Relaxed structures: F-43m VFeSb(110) on Fd-3m Ge(100)

2 cells of VFeSb(110) on 3 of Ge(100), with [1-10] along [011]; the film is strained by +4.6% and −1.4% in the plane and −0.7% along its normal. The learned potential PET-MAD placed the film on the substrate, for up to three pairs of terminations. DFT then relaxed up to 6 Å on each side of the interface, with the rest of the substrate held and the rest of the film rigid, and the same atoms of each slab alone.

The interface (22 Fe, 48 Ge, 6 H, 22 Sb and 22 V atoms), relaxed in r2SCAN+rVV10:
120
Lattice="4.0008 0 0 0 12.0024 0 0 0 57.6" pbc="T T F"
H 1.194 2.016 6.579
H 2.812 2.007 6.584
H 1.194 6.016 6.579
H 2.812 6.008 6.584
H 1.194 10.017 6.579
H 2.812 10.009 6.584
Ge 0.005 2.009 7.524
Ge 0.005 6.01 7.524
Ge 0.005 10.011 7.524
Ge 0.003 0.008 8.901
Ge 0.003 4.009 8.901
Ge 0.003 8.01 8.901
Ge 2.004 0.005 10.31
Ge 2.004 4.005 10.31
Ge 2.004 8.006 10.31
Ge 2.001 2.004 11.731
Ge 2.001 6.005 11.731
Ge 2.001 10.006 11.731
Ge 0 2 13.148
Ge 0 6.001 13.148
Ge 0 10.002 13.148
Ge 0 0 14.562
Ge 0 4.001 14.562
Ge 0 8.002 14.562
Ge 2 0 15.977
Ge 2 4.001 15.977
Ge 2 8.002 15.977
Ge 2 2 17.391
Ge 2 6.001 17.391
Ge 2 10.002 17.391
Ge 0 2 18.806
Ge 0 6.001 18.806
Ge 0 10.002 18.806
Ge 0 0 20.22
Ge 0 4.001 20.22
Ge 0 8.002 20.22
Ge 2 0 21.635
Ge 2 4.001 21.635
Ge 2 8.002 21.635
Ge 2 2 23.049
Ge 2 6.001 23.049
Ge 2 10.002 23.049
Ge 0 10.007 24.44
Ge 4 2.047 24.516
Ge 4 5.961 24.461
Ge 0 7.991 25.805
Ge 3.999 11.984 25.875
Ge 3.998 4.049 26.009
Ge 2.001 7.879 27.202
Ge 1.998 11.976 27.3
Ge 1.997 4.068 27.48
Ge 1.996 9.886 28.594
Ge 1.994 1.899 28.754
Ge 1.996 6.197 28.992
Fe 1.994 8.329 30.534
Sb 3.995 10.003 30.509
Sb 3.993 4.152 30.704
V 3.994 6.949 30.672
V 3.994 1.334 30.763
Fe 1.993 2.562 30.909
V 1.994 9.955 32.609
Fe 3.993 11.424 32.571
Sb 1.992 0.916 32.725
V 1.993 4.056 32.743
Fe 3.994 5.567 32.748
Sb 1.993 7.031 32.687
V 3.992 1.015 34.712
Fe 1.992 2.487 34.707
Sb 3.993 4.008 34.71
V 3.993 7.024 34.697
Fe 1.992 8.535 34.669
Sb 3.993 10.031 34.664
Sb 1.992 1.026 36.7
V 1.991 4.024 36.701
Fe 3.993 5.518 36.701
Sb 1.992 7.027 36.7
V 1.991 10.025 36.701
Fe 3.993 11.519 36.701
V 3.992 1.023 38.716
Fe 1.993 2.517 38.716
Sb 3.993 4.026 38.715
V 3.992 7.024 38.716
Fe 1.993 8.519 38.716
Sb 3.993 10.027 38.715
Sb 1.992 1.026 40.73
V 1.991 4.024 40.731
Fe 3.993 5.518 40.731
Sb 1.992 7.027 40.73
V 1.991 10.025 40.731
Fe 3.993 11.519 40.731
V 3.992 1.023 42.746
Fe 1.993 2.517 42.746
Sb 3.993 4.026 42.745
V 3.992 7.024 42.746
Fe 1.993 8.519 42.746
Sb 3.993 10.027 42.745
Sb 1.992 1.026 44.76
V 1.991 4.024 44.761
Fe 3.993 5.518 44.761
Sb 1.992 7.027 44.76
V 1.991 10.025 44.761
Fe 3.993 11.519 44.761
V 3.992 1.083 46.723
Fe 1.991 2.558 46.697
V 3.992 7.084 46.723
Fe 1.991 8.559 46.697
Sb 3.992 4.083 46.827
Sb 3.992 10.084 46.827
Sb 1.991 1.062 48.696
Sb 1.991 7.064 48.696
Fe 3.991 5.611 48.841
Fe 3.991 11.612 48.841
V 1.994 4.06 48.909
V 1.994 10.062 48.909
V 3.99 1.208 50.614
Fe 1.995 2.626 50.573
V 3.99 7.209 50.614
Fe 1.995 8.627 50.573
Sb 3.993 4.212 51.003
Sb 3.993 10.213 51.003

The strained slab of F-43m VFeSb(110) alone (22 Fe, 22 Sb and 22 V atoms), relaxed in r2SCAN+rVV10:
66
Lattice="4.0008 0 0 0 12.0024 0 0 0 33.6" pbc="T T F"
Sb 3.987 4.163 6.525
Sb 3.987 10.165 6.525
V 3.986 1.056 6.935
V 3.985 7.057 6.935
Fe 1.986 2.554 6.951
Fe 1.987 8.556 6.951
V 1.986 3.941 8.64
V 1.986 9.942 8.64
Fe 3.986 5.56 8.672
Fe 3.986 11.561 8.672
Sb 1.986 0.981 8.842
Sb 1.985 6.982 8.842
Sb 3.986 4.028 10.716
Sb 3.986 10.029 10.716
V 3.986 1.027 10.804
Fe 1.986 2.498 10.802
V 3.986 7.029 10.804
Fe 1.986 8.499 10.802
Sb 1.986 0.994 12.772
V 1.985 3.993 12.773
Fe 3.987 5.487 12.772
Sb 1.986 6.996 12.772
V 1.985 9.994 12.773
Fe 3.987 11.488 12.772
V 3.986 0.992 14.788
Fe 1.987 2.486 14.787
Sb 3.986 3.995 14.787
V 3.986 6.993 14.788
Fe 1.987 8.487 14.787
Sb 3.986 9.996 14.787
Sb 1.986 0.994 16.802
V 1.985 3.993 16.803
Fe 3.987 5.487 16.802
Sb 1.986 6.996 16.802
V 1.985 9.994 16.803
Fe 3.987 11.488 16.802
V 3.986 0.992 18.818
Fe 1.987 2.486 18.817
Sb 3.986 3.995 18.817
V 3.986 6.993 18.818
Fe 1.987 8.487 18.817
Sb 3.986 9.996 18.817
Sb 1.986 0.994 20.832
V 1.985 3.993 20.833
Fe 3.987 5.487 20.832
Sb 1.986 6.996 20.832
V 1.985 9.994 20.833
Fe 3.987 11.488 20.832
V 3.986 1.052 22.795
Fe 1.985 2.527 22.769
V 3.986 7.053 22.795
Fe 1.985 8.528 22.769
Sb 3.986 4.051 22.899
Sb 3.986 10.053 22.899
Sb 1.984 1.031 24.767
Sb 1.984 7.032 24.767
Fe 3.985 5.58 24.912
Fe 3.985 11.581 24.912
V 1.987 4.029 24.98
V 1.987 10.03 24.98
Fe 1.989 2.595 26.644
Fe 1.989 8.596 26.644
V 3.984 1.176 26.685
V 3.984 7.177 26.685
Sb 3.986 4.181 27.074
Sb 3.986 10.182 27.074
